Relaxed point defects in YMn2Ga5 (I4/mmm)

Each is one defect in a periodic cell, named by the atoms that it adds and removes. Nearby atoms may have rearranged, and its site needn't be the most stable one. Unless it was free, the lattice is the bulk crystal's, which may come from another functional.

One interstitial H atom (Ga40HMn16Y8), relaxed in r2SCAN with the lattice free:
65
Lattice="0 -8.1842 0.0004 -8.1819 8.1842 -0.0004 20.4546 -20.4596 -15.9976" pbc="T T T"
Y 12.324 -16.371 -15.98
Y 16.314 -16.371 -15.98
Ga 18.41 -26.561 -15.937
H 14.319 -16.95 -15.208
Ga 14.319 -20.429 -13.76
Ga 16.353 -22.495 -13.743
Ga 12.237 -18.419 -13.713
Ga 16.401 -18.419 -13.713
Ga 10.228 -16.348 -13.746
Ga 12.285 -14.311 -13.743
Ga 10.228 -12.278 -13.723
Ga 14.319 -16.308 -13.565
Mn 8.215 -16.361 -12.12
Mn 12.241 -16.361 -12.12
Mn 8.178 -12.282 -12.126
Mn 12.278 -12.282 -12.126
Mn 14.319 -18.411 -11.879
Mn 10.228 -14.317 -11.862
Mn 14.319 -22.47 -11.845
Mn 10.228 -10.23 -11.847
Ga 12.277 -18.41 -10.258
Ga 8.185 -14.318 -10.253
Ga 12.271 -14.318 -10.253
Ga 6.137 -12.258 -10.251
Ga 10.228 -12.274 -10.253
Ga 8.179 -10.226 -10.258
Ga 6.137 -8.176 -10.261
Ga 10.228 -16.361 -10.247
Y 10.228 -18.41 -8.006
Ga 8.184 -16.362 -7.999
Y 6.137 -14.316 -8.009
Y 10.228 -14.314 -8.006
Ga 4.093 -12.269 -8.011
Ga 8.181 -12.269 -8.011
Y 6.137 -10.22 -8.012
Ga 4.09 -8.177 -7.999
Ga 6.137 -12.267 -5.766
Ga 4.098 -10.224 -5.764
Ga 2.046 -8.177 -5.757
Ga 6.137 -8.179 -5.762
Ga 0.003 -6.133 -5.76
Ga 4.089 -6.133 -5.76
Ga 2.046 -4.094 -5.76
Ga -0.006 -2.039 -5.764
Mn -2.045 -6.13 -4.165
Mn 2.046 -2.046 -4.17
Mn 2.046 -6.137 -4.135
Mn -2.045 -2.04 -4.15
Mn 4.116 -12.26 -3.894
Mn 4.117 -8.186 -3.889
Mn -0.024 -4.076 -3.894
Mn -0.025 -0.002 -3.889
Ga 2.046 -8.252 -2.33
Ga -0.051 -6.125 -2.299
Ga 2.046 -4.041 -2.324
Ga -4.07 -2.044 -2.266
Ga -0.02 -2.044 -2.266
Ga -2.045 0.009 -2.251
Ga -4.039 2.059 -2.299
Ga -2.045 -4.09 -2.243
Ga -6.136 1.987 -0.495
Ga -6.136 -1.975 -0.161
Y -0.007 -8.159 0
Ga -2.045 -2.051 -0.015
Y -4.082 0.026 0
